Relaxed structures from a DFT study of these cases:
- the Al-C pair (Al on Mo's site and interstitial C) in Mo (Im-3m); 108-site supercell
- Al on Mo's site in Mo (Im-3m); 108-site supercell
- interstitial C in Mo (Im-3m); 108-site supercell

They can include metastable forms, forms that only their symmetry keeps from distorting, and reference structures, such as a clean host or a free molecule. Many lattices were held, and may come from another functional. Learned potentials proposed many of the starting structures, and made any amorphous part.

A supercell with C in place of Mo (1 C and 107 Mo atoms), relaxed in r2SCAN:
108
Lattice="0 -9.4647 -9.4647 9.4647 -9.4647 0 -9.4647 -9.4647 0" pbc="T T T"
Mo -6.31 -18.929 -9.462
Mo 3.155 -18.929 -9.462
Mo -3.131 -25.215 -9.441
Mo -0.024 -25.215 -9.441
Mo -3.131 -22.108 -9.441
Mo -0.024 -22.108 -9.441
C -1.577 -23.662 -7.887
Mo 1.56 -23.662 -7.887
Mo -4.723 -20.517 -7.887
Mo -1.577 -20.524 -7.887
Mo 1.568 -20.517 -7.887
Mo 4.73 -20.505 -7.887
Mo -4.735 -17.354 -7.887
Mo -1.577 -17.369 -7.887
Mo 1.58 -17.354 -7.887
Mo -7.897 -17.342 -7.887
Mo 4.742 -17.342 -7.887
Mo 7.887 -17.335 -7.887
Mo -4.749 -14.197 -7.887
Mo -1.577 -14.197 -7.887
Mo 1.594 -14.197 -7.887
Mo 4.75 -14.197 -7.887
Mo -1.577 -11.025 -7.887
Mo 1.58 -11.04 -7.887
Mo -0.024 -25.215 -6.334
Mo -3.131 -22.108 -6.334
Mo -0.024 -22.108 -6.334
Mo 3.149 -22.083 -6.309
Mo -6.31 -18.929 -6.313
Mo -3.156 -18.935 -6.309
Mo 0.001 -18.935 -6.309
Mo 3.155 -18.929 -6.313
Mo 6.309 -18.924 -6.309
Mo -6.316 -15.775 -6.309
Mo -3.157 -15.776 -6.308
Mo 0.002 -15.776 -6.308
Mo 3.161 -15.775 -6.309
Mo 6.334 -15.751 -6.334
Mo -3.157 -12.618 -6.308
Mo 0.002 -12.618 -6.308
Mo 3.161 -12.619 -6.309
Mo 0.001 -9.459 -6.309
Mo -1.577 -20.517 -4.742
Mo 1.568 -20.516 -4.742
Mo -4.74 -17.36 -4.724
Mo -1.577 -17.354 -4.73
Mo 1.585 -17.36 -4.724
Mo 4.742 -17.342 -4.742
Mo -7.897 -14.197 -4.742
Mo -4.735 -14.197 -4.73
Mo -1.577 -14.197 -4.715
Mo 1.58 -14.197 -4.73
Mo 4.742 -14.197 -4.742
Mo 7.887 -14.197 -4.75
Mo 4.742 -11.052 -4.742
Mo -4.74 -11.034 -4.724
Mo -1.577 -11.04 -4.73
Mo 1.585 -11.034 -4.724
Mo -1.577 -7.877 -4.742
Mo 1.568 -7.878 -4.742
Mo 0.001 -22.083 -3.161
Mo -3.152 -18.929 -3.155
Mo -0.003 -18.929 -3.155
Mo -6.31 -15.772 -3.155
Mo 3.155 -15.772 -3.155
Mo 6.309 -15.775 -3.161
Mo -6.31 -12.622 -3.155
Mo 3.155 -12.622 -3.155
Mo 6.309 -12.619 -3.161
Mo -6.31 -9.465 -3.155
Mo -3.152 -9.465 -3.155
Mo -0.003 -9.465 -3.155
Mo 3.155 -9.465 -3.155
Mo 0.001 -6.311 -3.161
Mo -3.156 -15.775 -3.149
Mo 0.001 -15.775 -3.149
Mo -3.156 -12.619 -3.149
Mo 0.001 -12.619 -3.149
Mo -1.577 -17.342 -1.568
Mo 1.568 -17.342 -1.568
Mo -4.723 -14.197 -1.568
Mo -1.577 -14.197 -1.56
Mo 1.568 -14.197 -1.568
Mo 4.73 -14.197 -1.58
Mo -4.723 -11.052 -1.568
Mo -1.577 -11.052 -1.568
Mo 1.568 -11.052 -1.568
Mo -7.879 -11.034 -1.585
Mo 4.724 -11.034 -1.585
Mo 7.887 -11.04 -1.58
Mo -4.74 -7.895 -1.585
Mo -1.577 -7.889 -1.58
Mo 1.585 -7.895 -1.585
Mo 4.742 -7.878 -1.568
Mo -1.577 -4.732 -1.594
Mo 1.58 -4.732 -1.58
Mo 0.001 -18.924 -0.001
Mo 3.149 -15.775 -0.001
Mo -6.304 -12.619 -0.001
Mo 3.149 -12.619 -0.001
Mo 6.308 -12.618 -0.002
Mo -3.156 -9.471 -0.001
Mo 0.001 -9.471 -0.001
Mo 6.309 -9.459 -0.001
Mo -3.157 -6.311 -0.002
Mo 0.002 -6.311 -0.002
Mo 3.161 -6.311 -0.001
Mo 0.002 -3.153 -0.002

A supercell with interstitial C (1 C and 108 Mo atoms), relaxed in r2SCAN:
109
Lattice="0 -9.4647 -9.4647 9.4647 -9.4647 0 -9.4647 -9.4647 0" pbc="T T T"
Mo -3.154 -18.924 -9.453
Mo 3.166 -18.926 -9.455
Mo -3.154 -15.78 -9.453
Mo 3.166 -15.778 -9.455
Mo 0.011 -18.928 -9.449
Mo 0.011 -15.776 -9.449
Mo 7.901 -17.352 -8.132
Mo 1.566 -23.672 -7.884
Mo -1.566 -23.632 -7.917
Mo 4.708 -20.551 -7.91
Mo -4.743 -20.492 -7.886
Mo -1.578 -20.495 -7.882
Mo 1.577 -20.511 -7.885
Mo -7.913 -17.352 -7.899
Mo -4.743 -17.352 -7.887
Mo -1.573 -17.352 -7.874
Mo 1.602 -17.352 -7.877
Mo 4.765 -17.352 -7.886
Mo -4.743 -14.212 -7.886
Mo -1.578 -14.209 -7.882
Mo 1.577 -14.193 -7.885
Mo 4.708 -14.153 -7.91
Mo -1.566 -11.072 -7.917
Mo 1.566 -11.032 -7.884
Mo 0.001 -22.08 -6.31
Mo -3.155 -22.026 -6.31
Mo -3.159 -18.916 -6.31
Mo 0.011 -18.929 -6.31
Mo 3.18 -18.941 -6.31
C 7.099 -17.352 -6.31
Mo -6.334 -15.784 -6.31
Mo -3.159 -15.788 -6.31
Mo 0.011 -15.775 -6.31
Mo 3.18 -15.763 -6.31
Mo 9.432 -15.776 -6.31
Mo 6.296 -15.53 -6.31
Mo -3.155 -12.678 -6.31
Mo -6.316 -12.636 -6.31
Mo 0.001 -12.623 -6.31
Mo 3.149 -12.603 -6.31
Mo -3.169 -9.709 -6.31
Mo -0.032 -9.464 -6.31
Mo 3.131 -9.455 -6.31
Mo -1.578 -20.495 -4.737
Mo 1.577 -20.511 -4.735
Mo -4.743 -17.352 -4.733
Mo -1.573 -17.352 -4.746
Mo 1.602 -17.352 -4.742
Mo 4.765 -17.352 -4.733
Mo -7.899 -14.207 -4.736
Mo -4.743 -14.212 -4.734
Mo -1.578 -14.209 -4.737
Mo 1.577 -14.193 -4.735
Mo 4.708 -14.153 -4.709
Mo 7.898 -14.167 -4.702
Mo -4.757 -11.086 -4.709
Mo -1.566 -11.072 -4.702
Mo 1.566 -11.032 -4.736
Mo 4.721 -11.027 -4.734
Mo 1.552 -7.887 -4.721
Mo -1.564 -7.887 -4.488
Mo -3.154 -18.924 -3.167
Mo 0.011 -18.928 -3.17
Mo 3.166 -18.926 -3.165
Mo -3.154 -15.78 -3.167
Mo 0.011 -15.776 -3.17
Mo 3.166 -15.778 -3.165
Mo -9.458 -12.61 -3.153
Mo -6.314 -12.626 -3.15
Mo -3.154 -12.634 -3.152
Mo 0.007 -12.63 -3.153
Mo 3.15 -12.613 -3.15
Mo 6.311 -12.605 -3.152
Mo 3.155 -9.462 -3.15
Mo 3.155 -6.312 -3.15
Mo 6.299 -15.744 -3.125
Mo -3.166 -9.495 -3.125
Mo 0.025 -9.488 -3.111
Mo 0.025 -6.287 -3.111
Mo -1.578 -17.352 -1.636
Mo 1.584 -17.352 -1.594
Mo -4.739 -14.195 -1.587
Mo -1.578 -14.194 -1.592
Mo 1.582 -14.193 -1.584
Mo 4.725 -14.195 -1.567
Mo -7.883 -11.047 -1.584
Mo -4.739 -11.044 -1.567
Mo -1.578 -11.045 -1.563
Mo 1.582 -11.047 -1.571
Mo 4.725 -11.044 -1.587
Mo 7.886 -11.045 -1.592
Mo -4.734 -7.887 -1.574
Mo 1.584 -7.887 -1.561
Mo 4.731 -7.887 -1.581
Mo -1.578 -4.73 -1.563
Mo 1.582 -4.728 -1.571
Mo -1.578 -7.887 -1.519
Mo 0.025 -15.751 -0.044
Mo 3.155 -15.777 -0.005
Mo -3.166 -15.744 -0.03
Mo -6.314 -12.613 -0.005
Mo -3.154 -12.605 -0.003
Mo 0.007 -12.61 -0.002
Mo 3.15 -12.626 -0.005
Mo -9.44 -9.488 -0.044
Mo -6.31 -9.462 -0.005
Mo 6.299 -9.495 -0.03
Mo -3.154 -3.169 -0.003
Mo 0.007 -3.165 -0.002

A supercell with Al in place of Mo and interstitial C (1 Al, 1 C and 107 Mo atoms), relaxed in r2SCAN:
109
Lattice="0 -9.4647 -9.4647 9.4647 -9.4647 0 -9.4647 -9.4647 0" pbc="T T T"
Mo -3.111 -25.213 -9.421
Mo -0.044 -25.213 -9.421
C -1.577 -25.185 -7.887
Mo 1.564 -23.631 -7.887
Al -1.577 -23.289 -7.887
Mo -4.743 -20.484 -7.887
Mo -1.577 -20.489 -7.887
Mo 1.588 -20.484 -7.887
Mo 4.728 -20.527 -7.887
Mo 7.887 -17.681 -7.887
Mo -7.892 -17.37 -7.887
Mo -1.577 -17.355 -7.887
Mo 4.737 -17.37 -7.887
Mo -4.74 -17.346 -7.887
Mo 1.585 -17.346 -7.887
Mo -4.746 -14.206 -7.887
Mo -1.577 -14.228 -7.887
Mo 1.591 -14.206 -7.887
Mo 4.746 -14.166 -7.887
Mo -1.577 -11.137 -7.887
Mo 1.582 -11.062 -7.887
Mo -0.044 -25.213 -6.353
Mo 6.353 -15.748 -6.353
Mo 0.04 -22.024 -6.269
Mo -6.307 -18.923 -6.31
Mo -3.157 -18.905 -6.308
Mo 0.002 -18.905 -6.308
Mo 3.152 -18.923 -6.31
Mo -6.33 -15.771 -6.31
Mo -3.161 -15.772 -6.304
Mo 0.006 -15.772 -6.304
Mo 3.175 -15.771 -6.31
Mo -6.304 -12.617 -6.307
Mo -3.157 -12.64 -6.308
Mo 0.002 -12.64 -6.308
Mo 3.149 -12.617 -6.307
Mo 6.269 -12.559 -6.269
Mo -3.182 -9.509 -6.283
Mo 0.027 -9.509 -6.283
Mo -1.577 -20.484 -4.722
Mo 1.581 -20.498 -4.729
Mo -4.739 -17.35 -4.726
Mo 1.584 -17.35 -4.726
Mo -1.577 -17.346 -4.725
Mo 4.738 -17.343 -4.738
Mo -7.885 -14.193 -4.731
Mo -4.736 -14.204 -4.729
Mo -1.577 -14.206 -4.719
Mo 1.581 -14.204 -4.729
Mo 4.731 -14.193 -4.731
Mo 7.887 -14.166 -4.746
Mo -1.577 -11.062 -4.728
Mo -4.742 -11.046 -4.722
Mo 1.587 -11.046 -4.722
Mo 4.729 -11.033 -4.729
Mo -1.577 -7.905 -4.737
Mo 1.572 -7.878 -4.738
Mo -3.155 -18.923 -3.157
Mo 0 -18.923 -3.157
Mo 3.155 -18.919 -3.155
Mo -6.31 -15.765 -3.155
Mo 3.155 -15.765 -3.155
Mo 6.31 -15.771 -3.175
Mo -6.31 -12.616 -3.155
Mo -3.157 -12.617 -3.16
Mo 0.003 -12.617 -3.16
Mo 3.155 -12.616 -3.155
Mo -3.155 -9.459 -3.152
Mo 0 -9.459 -3.152
Mo 3.155 -9.454 -3.155
Mo -0.001 -6.306 -3.175
Mo -3.154 -15.771 -3.135
Mo -0.001 -15.771 -3.135
Mo 6.307 -12.617 -3.149
Mo 0.003 -3.153 -3.149
Mo -1.577 -17.37 -1.573
Mo 1.572 -17.343 -1.572
Mo -4.734 -14.193 -1.579
Mo -1.577 -14.166 -1.564
Mo 1.579 -14.193 -1.579
Mo 4.729 -14.204 -1.581
Mo 7.887 -11.062 -1.582
Mo -7.877 -11.046 -1.587
Mo -4.735 -11.033 -1.581
Mo -1.577 -11.02 -1.588
Mo 1.581 -11.033 -1.581
Mo 4.722 -11.046 -1.587
Mo -4.739 -7.886 -1.584
Mo -1.577 -7.882 -1.585
Mo 1.584 -7.886 -1.584
Mo 4.738 -7.878 -1.572
Mo -1.577 -4.742 -1.591
Mo 1.581 -4.739 -1.581
Mo 3.135 -15.771 0.001
Mo -3.195 -12.559 -0.04
Mo 0.04 -12.559 -0.04
Mo 3.16 -12.617 -0.003
Mo -9.438 -9.509 -0.027
Mo -6.307 -9.459 0
Mo 3.152 -9.459 0
Mo 6.283 -9.509 -0.027
Mo -3.157 -9.441 -0.002
Mo 0.002 -9.441 -0.002
Mo -3.161 -6.307 -0.006
Mo 0.006 -6.307 -0.006
Mo 3.175 -6.306 0.001
Mo -3.157 -3.175 -0.002
Mo 0.002 -3.175 -0.002
Mo 3.149 -3.153 -0.003

A supercell with Al in place of Mo and interstitial C (1 Al, 1 C and 107 Mo atoms), relaxed in r2SCAN:
109
Lattice="0 -9.4647 -9.4647 9.4647 -9.4647 0 -9.4647 -9.4647 0" pbc="T T T"
Mo 3.152 -22.082 -9.458
Mo -6.314 -18.933 -9.456
Mo -3.156 -18.935 -9.455
Mo 0.002 -18.932 -9.458
Mo -6.315 -15.775 -9.455
Mo 0.01 -15.775 -9.455
Mo -3.155 -12.61 -9.455
Mo 0.003 -12.616 -9.458
Mo -3.154 -15.773 -9.437
Al -1.597 -23.682 -7.887
Mo 1.529 -23.664 -7.887
Mo -1.58 -20.555 -7.887
Mo -4.732 -20.525 -7.887
Mo 1.58 -20.505 -7.887
Mo 4.734 -20.486 -7.887
Mo -7.905 -17.352 -7.887
Mo -4.74 -17.359 -7.887
Mo -1.57 -17.369 -7.887
Mo 1.598 -17.351 -7.887
Mo 4.755 -17.329 -7.887
Mo 7.862 -17.29 -7.887
C 6.296 -15.788 -7.887
Mo -4.749 -14.19 -7.887
Mo -1.572 -14.192 -7.887
Mo 1.605 -14.196 -7.887
Mo 4.794 -14.223 -7.887
Mo -1.577 -11.015 -7.887
Mo 1.578 -11.041 -7.887
Mo 0.01 -22.075 -6.293
Mo 3.152 -22.082 -6.317
Mo -3.156 -18.935 -6.319
Mo 0.002 -18.932 -6.317
Mo 3.15 -18.934 -6.31
Mo -6.315 -15.775 -6.319
Mo -3.154 -15.773 -6.338
Mo 0.01 -15.775 -6.32
Mo 3.156 -15.773 -6.284
Mo -3.155 -12.61 -6.32
Mo 0.003 -12.616 -6.316
Mo 3.15 -12.618 -6.309
Mo 6.291 -12.607 -6.27
Mo -3.153 -9.463 -6.284
Mo 0.002 -9.47 -6.309
Mo 3.151 -9.469 -6.318
Mo 0.013 -6.328 -6.27
Mo 6.299 -15.785 -5.954
Mo -4.74 -17.36 -4.756
Mo -1.574 -17.356 -4.758
Mo -4.736 -14.194 -4.758
Mo -1.574 -14.193 -4.753
Mo -1.574 -20.501 -4.73
Mo 1.572 -20.512 -4.738
Mo 1.576 -17.359 -4.732
Mo 4.705 -17.379 -4.682
Mo -7.881 -14.194 -4.73
Mo 1.576 -14.194 -4.735
Mo 4.704 -14.168 -4.675
Mo 7.914 -14.17 -4.7
Mo -4.739 -11.043 -4.732
Mo -1.574 -11.043 -4.735
Mo 1.582 -11.037 -4.73
Mo 4.736 -11.041 -4.737
Mo -1.549 -7.916 -4.675
Mo 1.579 -7.884 -4.737
Mo -3.157 -15.776 -3.261
Mo -3.151 -18.937 -3.178
Mo 0.005 -18.939 -3.167
Mo -6.318 -15.77 -3.178
Mo 0.005 -15.775 -3.181
Mo -6.319 -12.615 -3.167
Mo -3.156 -12.615 -3.181
Mo 0.002 -12.618 -3.167
Mo 3.147 -9.472 -3.165
Mo 3.147 -15.77 -3.132
Mo 3.146 -12.615 -3.143
Mo 6.309 -12.615 -3.129
Mo -6.317 -9.472 -3.145
Mo -3.151 -9.473 -3.132
Mo 0.005 -9.474 -3.143
Mo 0.005 -6.311 -3.129
Mo 0.002 -3.153 -3.142
Mo -3.157 -6.311 -3.049
Mo -1.549 -17.381 -1.635
Mo 1.579 -17.349 -1.573
Mo -4.761 -14.168 -1.635
Mo -1.55 -14.17 -1.609
Mo 1.584 -14.194 -1.579
Mo 4.729 -14.194 -1.552
Mo -7.882 -11.037 -1.58
Mo -4.729 -11.041 -1.573
Mo -1.574 -11.036 -1.579
Mo 1.572 -11.047 -1.572
Mo 4.725 -11.043 -1.578
Mo 7.891 -11.043 -1.575
Mo -4.74 -7.895 -1.554
Mo -1.574 -7.891 -1.552
Mo 1.576 -7.894 -1.578
Mo 4.705 -7.914 -1.628
Mo -1.574 -4.729 -1.557
Mo 1.576 -4.729 -1.575
Mo -3.165 -15.785 -0.356
Mo 0.013 -15.793 -0.04
Mo -3.173 -12.607 -0.04
Mo 0.01 -12.61 -0.017
Mo 3.15 -9.469 0
Mo 6.312 -9.463 -0.026
Mo 3.156 -6.308 -0.026
Mo 3.15 -3.153 -0.001
Mo 0.002 -0.005 -0.001

A supercell with Al in place of Mo and interstitial C (1 Al, 1 C and 107 Mo atoms), relaxed in r2SCAN:
109
Lattice="0 -9.4647 -9.4647 9.4647 -9.4647 0 -9.4647 -9.4647 0" pbc="T T T"
Mo 3.157 -22.086 -9.463
Mo -6.306 -18.932 -9.46
Mo 3.151 -18.932 -9.46
Mo -6.308 -15.772 -9.461
Mo 3.153 -15.772 -9.461
Mo -3.157 -12.624 -9.461
Mo 0.002 -12.624 -9.461
Mo 3.153 -12.621 -9.463
Mo -3.158 -18.934 -9.437
Mo 0.003 -18.934 -9.437
Mo -3.159 -15.771 -9.438
Mo 0.004 -15.771 -9.438
Mo 7.887 -17.325 -8.269
Al -1.577 -23.659 -7.901
Mo 1.535 -23.661 -7.887
Mo -1.577 -20.557 -7.878
Mo -4.74 -20.508 -7.882
Mo 1.585 -20.508 -7.882
Mo 4.734 -20.507 -7.888
Mo -7.886 -17.355 -7.915
Mo -4.742 -17.353 -7.879
Mo -1.577 -17.362 -7.859
Mo 1.587 -17.353 -7.879
Mo 4.732 -17.355 -7.915
Mo -4.749 -14.193 -7.88
Mo -1.577 -14.187 -7.878
Mo 1.594 -14.193 -7.88
Mo 4.775 -14.196 -7.887
Mo -1.577 -11.037 -7.914
Mo 1.576 -11.042 -7.888
Mo 0.015 -22.087 -6.288
Mo -3.162 -18.935 -6.311
Mo 0.007 -18.935 -6.311
Mo 3.174 -18.926 -6.313
C 7.887 -17.346 -6.321
Mo -6.332 -15.774 -6.31
Mo -3.163 -15.767 -6.312
Mo 0.008 -15.767 -6.312
Mo 3.177 -15.774 -6.31
Mo 6.329 -15.829 -6.289
Mo -6.307 -12.619 -6.31
Mo -3.152 -12.6 -6.31
Mo -0.002 -12.6 -6.31
Mo 3.153 -12.619 -6.31
Mo 6.294 -12.622 -6.288
Mo 3.136 -9.461 -6.313
Mo -3.12 -9.431 -6.309
Mo -0.034 -9.431 -6.309
Mo -0.019 -6.364 -6.289
Mo -1.577 -17.351 -4.764
Mo -1.577 -20.511 -4.738
Mo 1.579 -20.512 -4.742
Mo -4.745 -17.354 -4.74
Mo 1.59 -17.354 -4.74
Mo 4.738 -17.345 -4.713
Mo -7.887 -14.194 -4.727
Mo -4.738 -14.191 -4.74
Mo -1.577 -14.188 -4.731
Mo 1.584 -14.191 -4.74
Mo 4.732 -14.194 -4.727
Mo 7.887 -14.191 -4.736
Mo -4.735 -11.037 -4.729
Mo -1.577 -11.041 -4.709
Mo 1.58 -11.037 -4.729
Mo 4.731 -11.047 -4.742
Mo 1.572 -7.88 -4.713
Mo -1.577 -7.882 -4.368
Mo -3.156 -18.935 -3.182
Mo 0.001 -18.935 -3.182
Mo 3.152 -18.932 -3.157
Mo -6.307 -15.768 -3.158
Mo -3.157 -15.77 -3.184
Mo 0.003 -15.77 -3.184
Mo 3.152 -15.768 -3.158
Mo -9.462 -12.617 -3.152
Mo -6.309 -12.622 -3.155
Mo -3.158 -12.624 -3.161
Mo 0.003 -12.624 -3.161
Mo 3.154 -12.622 -3.155
Mo 6.307 -12.617 -3.152
Mo 3.157 -9.467 -3.157
Mo -3.179 -9.495 -3.098
Mo 0.025 -9.495 -3.098
Mo -3.182 -6.281 -3.097
Mo 0.027 -6.281 -3.097
Mo -1.577 -17.355 -1.697
Mo 1.582 -17.35 -1.601
Mo -4.742 -14.19 -1.592
Mo -1.577 -14.189 -1.562
Mo 1.587 -14.19 -1.592
Mo 4.724 -14.189 -1.565
Mo -4.736 -11.052 -1.565
Mo 1.581 -11.052 -1.565
Mo 7.887 -11.05 -1.6
Mo -7.875 -11.046 -1.591
Mo -1.577 -11.047 -1.558
Mo 4.721 -11.046 -1.591
Mo -4.741 -7.892 -1.558
Mo 1.586 -7.892 -1.558
Mo 4.728 -7.885 -1.601
Mo -1.577 -4.726 -1.562
Mo 1.586 -4.724 -1.565
Mo -1.577 -7.888 -1.466
Mo -3.196 -15.761 -0.073
Mo 0.041 -15.761 -0.073
Mo -9.438 -9.496 -0.055
Mo 6.283 -9.496 -0.055
Mo -3.174 -12.606 -0.016
Mo 0.019 -12.606 -0.016

A supercell with Al in place of Mo and interstitial C (1 Al, 1 C and 107 Mo atoms), relaxed in r2SCAN:
109
Lattice="0 -9.4647 -9.4647 9.4647 -9.4647 0 -9.4647 -9.4647 0" pbc="T T T"
Mo -6.31 -18.929 -9.463
Mo 3.155 -18.929 -9.463
Mo -3.179 -15.799 -9.415
Mo 0.024 -15.799 -9.415
Mo -3.179 -12.595 -9.415
Mo 0.024 -12.595 -9.415
Al -1.577 -23.662 -7.97
Mo 1.562 -23.662 -7.915
Mo -4.745 -20.494 -7.897
Mo -1.577 -20.523 -7.915
Mo 1.591 -20.494 -7.897
Mo 4.726 -20.5 -7.878
Mo -7.874 -17.365 -7.897
Mo -4.739 -17.359 -7.878
Mo -1.577 -17.364 -7.863
Mo 1.584 -17.359 -7.878
Mo 4.719 -17.365 -7.897
Mo 7.887 -17.336 -7.915
Mo -4.744 -14.197 -7.863
Mo 1.589 -14.197 -7.863
Mo 4.748 -14.197 -7.915
Mo -1.577 -11.03 -7.863
Mo 1.584 -11.036 -7.878
Mo -1.577 -14.197 -7.778
Mo -3.196 -22.043 -6.363
Mo 0.041 -22.043 -6.363
Mo -9.424 -15.815 -6.363
Mo 6.269 -15.815 -6.363
Mo -6.31 -18.929 -6.313
Mo -3.157 -18.923 -6.308
Mo 0.003 -18.923 -6.308
Mo 3.155 -18.929 -6.313
Mo -6.303 -15.777 -6.308
Mo -3.157 -15.776 -6.286
Mo 0.002 -15.776 -6.286
Mo 3.148 -15.777 -6.308
Mo -6.303 -12.617 -6.308
Mo -3.157 -12.618 -6.286
Mo 0.002 -12.618 -6.286
Mo 3.148 -12.617 -6.308
Mo -3.157 -9.471 -6.308
Mo 0.003 -9.471 -6.308
Mo 7.887 -14.197 -5.16
Mo -1.577 -20.5 -4.757
Mo -7.88 -14.197 -4.757
Mo 4.726 -14.197 -4.757
Mo -1.577 -7.894 -4.757
Mo 1.574 -20.51 -4.738
Mo -4.74 -17.359 -4.721
Mo -1.577 -17.358 -4.72
Mo 1.585 -17.359 -4.721
Mo 4.736 -17.348 -4.738
Mo -4.739 -14.197 -4.72
Mo -1.577 -14.197 -4.684
Mo 1.584 -14.197 -4.72
Mo -4.74 -11.035 -4.721
Mo -1.577 -11.036 -4.72
Mo 1.585 -11.035 -4.721
Mo 4.736 -11.046 -4.738
Mo 1.574 -7.884 -4.738
Mo -0.005 -18.947 -3.155
Mo -3.16 -15.78 -3.153
Mo 0.005 -15.78 -3.153
Mo 3.172 -15.769 -3.155
Mo 6.345 -15.739 -3.162
C 7.887 -14.197 -3.206
Mo 6.345 -12.655 -3.162
Mo 9.43 -12.655 -3.162
Mo -6.327 -12.625 -3.155
Mo -3.16 -12.614 -3.153
Mo 0.005 -12.614 -3.153
Mo 3.172 -12.625 -3.155
Mo -6.31 -9.465 -3.157
Mo 3.155 -9.465 -3.157
Mo 6.315 -9.482 -3.155
Mo -3.15 -9.447 -3.155
Mo -0.005 -9.447 -3.155
Mo -0.035 -6.275 -3.162
Mo 3.137 -6.305 -3.155
Mo -1.577 -17.365 -1.587
Mo 1.579 -17.353 -1.579
Mo -4.745 -14.197 -1.587
Mo 1.591 -14.197 -1.587
Mo 4.734 -14.197 -1.554
Mo -7.885 -11.04 -1.583
Mo -4.734 -11.041 -1.579
Mo -1.577 -11.029 -1.587
Mo 1.579 -11.041 -1.579
Mo 4.73 -11.04 -1.583
Mo 7.887 -11.044 -1.554
Mo -4.735 -7.89 -1.583
Mo -1.577 -7.886 -1.554
Mo 1.58 -7.89 -1.583
Mo 4.731 -7.888 -1.579
Mo 1.576 -4.732 -1.554
Mo -1.577 -14.197 -1.537
Mo -1.577 -4.732 -1.238
Mo 0.024 -15.799 -0.037
Mo -6.31 -12.617 -0.002
Mo -3.179 -12.595 -0.037
Mo 0.024 -12.595 -0.037
Mo 3.155 -12.617 -0.002
Mo -9.462 -9.465 -0.002
Mo -3.158 -9.464 -0.002
Mo 0.003 -9.464 -0.002
Mo 6.307 -9.465 -0.002
Mo -6.309 -6.312 -0.002
Mo 3.154 -6.312 -0.002
Mo 6.286 -6.334 -0.037
